Relaxed structures: Pnma IrSi(101) on Cmmm Nb5B6(010)

2 cells of IrSi(101) on 5 of Nb5B6(010), with [010] along [100]; the film is strained by −1.1% and −2.9% in the plane and +2.3% along its normal. The learned potential PET-MAD placed the film on the substrate, for up to three pairs of terminations. DFT then relaxed up to 6 Å on each side of the interface, with the rest of the substrate held and the rest of the film rigid, and the same atoms of each slab alone.

The interface (60 B, 24 Ir, 50 Nb and 24 Si atoms), relaxed in r2SCAN+rVV10:
158
Lattice="3.1517 0 0 0 16.4961 0 0 0 48" pbc="T T F"
Nb 1.574 -0.001 6.947
Nb 1.574 3.298 6.947
Nb 1.574 6.598 6.947
Nb 1.574 9.897 6.947
Nb 1.574 13.196 6.947
B 3.15 1.646 7.65
B 3.15 4.945 7.65
B 3.15 8.244 7.65
B 3.15 11.543 7.65
B 3.15 14.842 7.65
B 1.573 1.648 8.591
B 1.573 4.947 8.591
B 1.573 8.246 8.591
B 1.573 11.546 8.591
B 1.573 14.845 8.591
Nb 3.148 -0.001 9.491
Nb 3.148 3.298 9.491
Nb 3.148 6.597 9.491
Nb 3.148 9.896 9.491
Nb 3.148 13.196 9.491
B 1.573 1.649 10.392
B 1.573 4.948 10.392
B 1.573 8.247 10.392
B 1.573 11.546 10.392
B 1.573 14.846 10.392
B 3.15 1.65 11.345
B 3.15 4.949 11.345
B 3.15 8.248 11.345
B 3.15 11.548 11.345
B 3.15 14.847 11.345
Nb 1.576 0 12.078
Nb 1.576 3.299 12.078
Nb 1.576 6.598 12.078
Nb 1.576 9.898 12.078
Nb 1.576 13.197 12.078
Nb 0 1.65 13.9
Nb 0 4.949 13.9
Nb 0 8.248 13.9
Nb 0 11.547 13.9
Nb 0 14.847 13.9
B 1.576 0 14.65
B 1.576 3.299 14.65
B 1.576 6.598 14.65
B 1.576 9.898 14.65
B 1.576 13.197 14.65
B 0 0 15.685
B 0 3.299 15.685
B 0 6.598 15.685
B 0 9.898 15.685
B 0 13.197 15.685
Nb 1.576 1.65 16.435
Nb 1.576 4.949 16.435
Nb 1.576 8.248 16.435
Nb 1.576 11.547 16.435
Nb 1.576 14.847 16.435
Nb 0 0 18.257
Nb 0 3.299 18.257
Nb 0 6.598 18.257
Nb 0 9.898 18.257
Nb 0 13.197 18.257
B 1.576 1.65 18.994
B 1.576 4.949 18.994
B 1.576 8.248 18.994
B 1.576 11.547 18.994
B 1.576 14.847 18.994
B 0 1.65 19.955
B 0 4.949 19.955
B 0 8.248 19.955
B 0 11.547 19.955
B 0 14.847 19.955
Nb 1.576 0 20.857
Nb 1.576 3.299 20.857
Nb 1.576 6.598 20.857
Nb 1.576 9.898 20.857
Nb 1.576 13.197 20.857
B 0 1.65 21.759
B 0 4.949 21.759
B 0 8.248 21.759
B 0 11.547 21.759
B 0 14.847 21.759
B 1.576 1.65 22.72
B 1.576 4.949 22.72
B 1.576 8.248 22.72
B 1.576 11.547 22.72
B 1.576 14.847 22.72
Nb 0 6.595 23.447
Nb 0 9.892 23.443
Nb 0 13.2 23.445
Nb 0 3.297 23.457
Nb 0 16.491 23.454
Nb 1.577 1.614 25.303
Nb 1.577 4.959 25.285
Nb 1.577 8.233 25.298
Nb 1.577 11.529 25.268
Nb 1.577 14.831 25.313
B 0.001 3.327 26.081
B 0.001 6.608 26.055
B 0.001 9.849 26.072
B 0.001 13.176 26.078
B 0.001 16.445 26.126
B 1.577 3.32 27.02
B 1.577 6.611 26.982
B 1.577 9.854 26.988
B 1.577 13.167 27.002
B 1.577 16.451 27.049
Nb 0.001 1.661 27.788
Nb 0.002 11.485 27.782
Nb 0.002 5.035 27.871
Nb 0.002 8.198 27.961
Nb 0.001 14.738 27.992
Si 1.579 3.817 29.632
Si 1.578 12.516 29.579
Si 1.578 0.426 29.654
Ir 1.579 6.287 30.099
Si 1.58 8.715 30.15
Ir 0.005 10.455 30.33
Ir 0.003 2.202 30.425
Ir 1.579 14.726 30.407
Ir 0.005 8.178 32.033
Ir 1.58 12.338 32.049
Ir 0.005 0.04 32.094
Ir 1.58 4.096 32.051
Si 0.004 5.836 32.162
Si 0.004 14.132 32.262
Si 0.005 10.524 32.77
Si 0.005 2.291 32.855
Si 1.581 0.4 33.827
Si 1.581 8.63 33.809
Si 1.581 5.101 34.278
Si 1.58 13.325 34.293
Ir 0.005 6.854 34.536
Ir 1.581 10.93 34.532
Ir 0.005 15.091 34.547
Ir 1.581 2.725 34.581
Ir 0.004 4.627 36.246
Ir 0.004 12.875 36.246
Ir 1.581 0.484 36.292
Ir 1.581 8.732 36.292
Si 0.006 2.245 36.529
Si 0.006 10.493 36.529
Si 0.004 6.918 37.004
Si 0.004 15.166 37.004
Si 1.581 5.05 38.053
Si 1.581 13.298 38.053
Si 1.581 1.468 38.603
Si 1.581 9.716 38.603
Ir 0.002 3.297 38.722
Ir 0.002 11.545 38.722
Ir 1.577 7.316 38.776
Ir 1.577 15.565 38.776
Ir 0.005 0.989 40.366
Ir 0.005 9.237 40.366
Ir 1.579 5.058 40.517
Ir 1.579 13.306 40.517
Si 0.003 6.917 40.752
Si 0.003 15.165 40.752
Si 3.15 3.242 41.123
Si 3.15 11.49 41.123

The strained slab of Pnma IrSi(101) alone (24 Ir and 24 Si atoms), relaxed in r2SCAN+rVV10:
48
Lattice="3.1517 0 0 0 16.4961 0 0 0 25.6" pbc="T T F"
Si 1.587 4.092 7.066
Si 1.587 12.34 7.066
Si 1.588 0.41 7.466
Si 1.588 8.658 7.466
Ir 0.012 2.272 7.673
Ir 0.012 10.52 7.673
Ir 1.588 6.322 7.861
Ir 1.588 14.57 7.861
Ir 0.012 0.004 9.421
Ir 0.012 8.252 9.421
Ir 1.588 3.998 9.498
Ir 1.588 12.246 9.498
Si 0.012 5.841 9.598
Si 0.012 14.089 9.598
Si 0.012 2.252 10.154
Si 0.012 10.5 10.154
Si 1.588 0.375 11.216
Si 1.588 8.623 11.216
Si 1.587 5.042 11.694
Si 1.587 13.29 11.694
Ir 0.012 6.817 11.899
Ir 0.012 15.065 11.899
Ir 1.588 2.649 11.968
Ir 1.588 10.897 11.968
Ir 0.011 4.584 13.633
Ir 0.011 12.832 13.633
Ir 1.588 0.441 13.679
Ir 1.588 8.689 13.679
Si 0.014 2.202 13.916
Si 0.014 10.45 13.916
Si 0.011 6.875 14.391
Si 0.011 15.123 14.391
Si 1.588 5.007 15.44
Si 1.588 13.255 15.44
Si 1.589 1.425 15.991
Si 1.589 9.673 15.991
Ir 0.009 3.254 16.109
Ir 0.009 11.502 16.109
Ir 1.584 7.274 16.163
Ir 1.584 15.522 16.163
Ir 0.012 0.946 17.753
Ir 0.012 9.194 17.753
Ir 1.587 5.015 17.904
Ir 1.587 13.263 17.904
Si 0.01 6.874 18.14
Si 0.01 15.122 18.14
Si 0.005 3.199 18.51
Si 0.005 11.447 18.51

The interface (60 B, 24 Ir, 50 Nb and 24 Si atoms), relaxed in r2SCAN+rVV10:
158
Lattice="3.1517 0 0 0 16.4961 0 0 0 48" pbc="T T F"
Nb 3.15 1.648 6.954
Nb 3.15 4.947 6.954
Nb 3.15 8.247 6.954
Nb 3.15 11.546 6.954
Nb 3.15 14.845 6.954
B 1.574 3.294 7.692
B 1.574 6.593 7.692
B 1.574 9.893 7.692
B 1.574 13.192 7.692
B 1.574 16.491 7.692
B 3.151 3.297 8.675
B 3.151 6.597 8.675
B 3.151 9.896 8.675
B 3.151 13.195 8.675
B 3.151 16.494 8.675
Nb 1.577 1.647 9.432
Nb 1.577 4.946 9.432
Nb 1.577 8.245 9.432
Nb 1.577 11.545 9.432
Nb 1.577 14.844 9.432
Nb 0 0.001 11.257
Nb 0 3.3 11.257
Nb 0 6.599 11.257
Nb 0 9.898 11.257
Nb 0 13.198 11.257
B 1.576 1.65 11.987
B 1.576 4.949 11.987
B 1.576 8.248 11.987
B 1.576 11.547 11.987
B 1.576 14.847 11.987
B 0 1.65 12.948
B 0 4.949 12.948
B 0 8.248 12.948
B 0 11.547 12.948
B 0 14.847 12.948
Nb 1.576 0 13.85
Nb 1.576 3.299 13.85
Nb 1.576 6.598 13.85
Nb 1.576 9.898 13.85
Nb 1.576 13.197 13.85
B 0 1.65 14.752
B 0 4.949 14.752
B 0 8.248 14.752
B 0 11.547 14.752
B 0 14.847 14.752
B 1.576 1.65 15.712
B 1.576 4.949 15.712
B 1.576 8.248 15.712
B 1.576 11.547 15.712
B 1.576 14.847 15.712
Nb 0 0 16.45
Nb 0 3.299 16.45
Nb 0 6.598 16.45
Nb 0 9.898 16.45
Nb 0 13.197 16.45
Nb 1.576 1.65 18.272
Nb 1.576 4.949 18.272
Nb 1.576 8.248 18.272
Nb 1.576 11.547 18.272
Nb 1.576 14.847 18.272
B 0 0 19.022
B 0 3.299 19.022
B 0 6.598 19.022
B 0 9.898 19.022
B 0 13.197 19.022
B 1.576 0 20.057
B 1.576 3.299 20.057
B 1.576 6.598 20.057
B 1.576 9.898 20.057
B 1.576 13.197 20.057
Nb 0 1.65 20.807
Nb 0 4.949 20.807
Nb 0 8.248 20.807
Nb 0 11.547 20.807
Nb 0 14.847 20.807
Nb 1.576 0 22.629
Nb 1.576 3.299 22.629
Nb 1.576 6.598 22.629
Nb 1.576 9.898 22.629
Nb 1.576 13.197 22.629
B 0 1.655 23.376
B 0 4.94 23.382
B 0 8.246 23.379
B 0 11.545 23.366
B 0 14.84 23.369
B 1.576 1.648 24.329
B 1.576 4.931 24.339
B 1.576 8.256 24.335
B 1.576 11.551 24.324
B 1.576 14.827 24.325
Nb 0 3.282 25.238
Nb 0 6.583 25.234
Nb 0 9.902 25.229
Nb 0.001 13.188 25.236
Nb 0 16.482 25.213
B 1.577 11.562 26.132
B 1.576 1.643 26.162
B 1.576 4.898 26.185
B 1.577 8.278 26.179
B 1.577 14.787 26.158
B 0.001 1.633 27.04
B 0.001 11.57 27.017
B 0.001 14.795 27.018
B 0.001 4.906 27.068
B 0.001 8.273 27.051
Nb 1.577 6.588 27.791
Nb 1.577 16.44 27.784
Nb 1.577 10.006 27.886
Nb 1.577 3.213 27.986
Nb 1.577 13.141 27.973
Si 0.001 0.993 29.586
Si 0.001 5.388 29.678
Si 0.002 8.812 29.667
Ir 0.003 11.273 30.158
Si 0.003 13.683 30.171
Ir 1.579 15.419 30.326
Ir 0.002 3.191 30.429
Ir 1.578 7.177 30.419
Ir 0.003 0.8 32.059
Ir 1.579 5.005 32.099
Ir 0.003 9.055 32.08
Ir 1.579 13.157 32.053
Si 1.579 10.806 32.176
Si 1.579 2.597 32.271
Si 1.579 15.491 32.781
Si 1.579 7.253 32.864
Si 0.003 5.362 33.839
Si 0.003 13.597 33.829
Si 0.003 1.79 34.306
Si 0.003 10.061 34.298
Ir 1.579 11.818 34.549
Ir 0.003 15.896 34.546
Ir 1.579 3.556 34.555
Ir 0.004 7.681 34.596
Ir 1.578 1.341 36.259
Ir 0.004 5.445 36.305
Ir 1.578 9.589 36.259
Ir 0.004 13.693 36.305
Si 1.581 7.206 36.542
Si 1.581 15.454 36.542
Si 1.579 3.631 37.017
Si 1.579 11.88 37.017
Si 0.004 1.763 38.066
Si 0.004 10.011 38.066
Si 0.004 6.43 38.617
Si 0.004 14.678 38.617
Ir 1.577 0.01 38.735
Ir 1.577 8.258 38.735
Ir 0 4.03 38.789
Ir 0 12.278 38.789
Ir 1.579 5.95 40.38
Ir 1.579 14.198 40.38
Ir 0.002 1.772 40.53
Ir 0.002 10.02 40.53
Si 1.578 3.631 40.766
Si 1.578 11.879 40.766
Si 1.572 8.203 41.136
Si 1.572 16.451 41.136
